Relaxed structures: P-6m2 NbN(10-10) on F-43m NbRuSb(110)

6 cells of NbN(10-10) on 2 of NbRuSb(110), with [1-210] along [001]; the film is strained by +4.3% and +0.9% in the plane and −1.4% along its normal. The learned potential PET-MAD placed the film on the substrate, for up to three pairs of terminations. DFT then relaxed up to 6 Å on each side of the interface, with the rest of the substrate held and the rest of the film rigid, and the same atoms of each slab alone.

The interface (30 N, 52 Nb, 22 Ru and 22 Sb atoms), relaxed in r2SCAN+rVV10:
126
Lattice="0 6.1499 0 -8.6973 0 0 0 0 48" pbc="T T F"
Sb -4.35 3.187 6.727
Sb -0.001 3.187 6.727
Nb -4.349 0.055 7.014
Nb 0 0.055 7.014
Ru -6.52 1.536 7.037
Ru -2.171 1.536 7.037
Nb -6.522 3.064 8.983
Nb -2.174 3.064 8.983
Ru -4.349 4.665 9.042
Ru 0 4.665 9.042
Sb -6.522 6.14 9.108
Sb -2.174 6.14 9.108
Nb -4.348 0.014 11.245
Nb 0 0.014 11.245
Ru -6.524 1.543 11.245
Ru -2.175 1.543 11.245
Sb -4.349 3.084 11.201
Sb 0 3.084 11.201
Sb -6.523 0 13.392
Sb -2.174 0 13.392
Nb -6.523 3.075 13.392
Nb -2.174 3.075 13.392
Ru -4.349 4.612 13.392
Ru 0 4.612 13.392
Nb -4.349 0 15.566
Nb 0 0 15.566
Ru -6.523 1.538 15.566
Ru -2.174 1.538 15.566
Sb -4.349 3.075 15.566
Sb 0 3.075 15.566
Sb -6.523 0 17.741
Sb -2.174 0 17.741
Nb -6.523 3.075 17.741
Nb -2.174 3.075 17.741
Ru -4.349 4.612 17.741
Ru 0 4.612 17.741
Nb -4.349 0 19.915
Nb 0 0 19.915
Ru -6.523 1.538 19.915
Ru -2.174 1.538 19.915
Sb -4.349 3.075 19.915
Sb 0 3.075 19.915
Sb -6.523 0 22.089
Sb -2.174 0 22.089
Nb -6.523 3.075 22.089
Nb -2.174 3.075 22.089
Ru -4.349 4.612 22.089
Ru 0 4.612 22.089
Nb -0.001 0.003 24.249
Sb -0.001 3.054 24.227
Ru -6.51 1.537 24.274
Ru -2.189 1.537 24.274
Sb -4.35 3.08 24.257
Nb -4.349 6.141 24.295
Ru -0.002 4.637 26.335
Nb -6.525 3.064 26.428
Nb -2.176 3.064 26.428
Sb -6.539 0.008 26.461
Sb -2.162 0.007 26.461
Ru -4.35 4.59 26.475
Sb -0.003 3.029 28.344
Sb -4.351 2.9 28.519
Nb -4.351 0.03 28.645
Ru -6.627 1.499 28.663
Ru -2.076 1.499 28.662
Nb -0.002 5.861 28.759
N -4.351 5.538 30.534
N -7.169 2.376 30.619
N -1.534 2.376 30.619
N -7.354 5.505 30.584
N -1.349 5.505 30.584
N -4.351 2.563 30.741
Nb -5.817 0.907 31.3
Nb -2.886 0.907 31.3
Nb -0.003 0.935 31.309
Nb -5.826 3.985 31.282
Nb -2.877 3.985 31.282
Nb -0.003 4.005 31.257
N -7.256 0.898 32.995
N -4.352 0.906 32.982
N -1.447 0.898 32.995
N -7.247 3.979 32.961
N -4.352 4.016 32.978
N -1.456 3.979 32.962
Nb -5.799 2.447 33.813
Nb -2.904 2.447 33.813
Nb -0.003 2.442 33.815
Nb -5.802 5.519 33.812
Nb -2.901 5.519 33.812
Nb -0.003 5.517 33.818
N -7.251 2.447 35.494
N -4.351 2.447 35.494
N -1.452 2.447 35.494
N -7.251 5.522 35.494
N -4.351 5.522 35.494
N -1.452 5.522 35.494
Nb -5.802 0.909 36.325
Nb -2.903 0.909 36.325
Nb -0.004 0.909 36.325
Nb -5.802 3.984 36.325
Nb -2.903 3.984 36.325
Nb -0.004 3.984 36.325
N -7.254 0.909 38.006
N -4.355 0.909 38.006
N -1.456 0.909 38.006
N -7.254 3.984 38.006
N -4.355 3.984 38.006
N -1.456 3.984 38.006
Nb -5.802 2.446 38.854
Nb -2.903 2.446 38.854
Nb -0.004 2.446 38.854
Nb -5.802 5.521 38.854
Nb -2.903 5.521 38.854
Nb -0.004 5.521 38.854
N -7.252 2.444 40.554
N -4.353 2.444 40.554
N -1.454 2.444 40.554
N -7.252 5.519 40.554
N -4.353 5.519 40.554
N -1.454 5.519 40.554
Nb -5.802 0.907 41.294
Nb -2.903 0.907 41.294
Nb -0.004 0.907 41.294
Nb -5.802 3.982 41.294
Nb -2.903 3.982 41.294
Nb -0.004 3.982 41.294

The strained slab of P-6m2 NbN(10-10) alone (30 N and 30 Nb atoms), relaxed in r2SCAN+rVV10:
60
Lattice="0 6.1499 0 -8.6973 0 0 0 0 24" pbc="T T F"
N -7.264 2.651 6.733
N -4.365 2.651 6.733
N -1.466 2.651 6.733
N -7.264 5.726 6.733
N -4.365 5.726 6.733
N -1.466 5.726 6.733
Nb -5.815 1.114 7.285
Nb -2.916 1.114 7.285
Nb -0.017 1.114 7.285
Nb -5.815 4.189 7.285
Nb -2.916 4.189 7.285
Nb -0.017 4.189 7.285
N -7.264 1.114 9.04
N -4.365 1.114 9.04
N -1.466 1.114 9.04
N -7.264 4.189 9.04
N -4.365 4.189 9.04
N -1.466 4.189 9.04
Nb -5.815 2.651 9.85
Nb -2.916 2.651 9.85
Nb -0.017 2.651 9.85
Nb -5.815 5.726 9.85
Nb -2.916 5.726 9.85
Nb -0.017 5.726 9.85
N -7.264 2.651 11.536
N -4.365 2.651 11.536
N -1.466 2.651 11.536
N -7.264 5.726 11.536
N -4.365 5.726 11.536
N -1.466 5.726 11.536
Nb -5.815 1.114 12.367
Nb -2.916 1.114 12.367
Nb -0.017 1.114 12.367
Nb -5.815 4.189 12.367
Nb -2.916 4.189 12.367
Nb -0.017 4.189 12.367
N -7.267 1.114 14.047
N -4.368 1.114 14.047
N -1.469 1.114 14.047
N -7.267 4.189 14.047
N -4.368 4.189 14.047
N -1.469 4.189 14.047
Nb -5.815 2.651 14.895
Nb -2.916 2.651 14.895
Nb -0.017 2.651 14.895
Nb -5.815 5.726 14.895
Nb -2.916 5.726 14.895
Nb -0.017 5.726 14.895
N -7.266 2.648 16.596
N -4.367 2.648 16.596
N -1.468 2.648 16.596
N -7.266 5.723 16.596
N -4.367 5.723 16.596
N -1.468 5.723 16.596
Nb -5.816 1.111 17.336
Nb -2.917 1.111 17.336
Nb -0.018 1.111 17.336
Nb -5.816 4.186 17.336
Nb -2.917 4.186 17.336
Nb -0.018 4.186 17.336
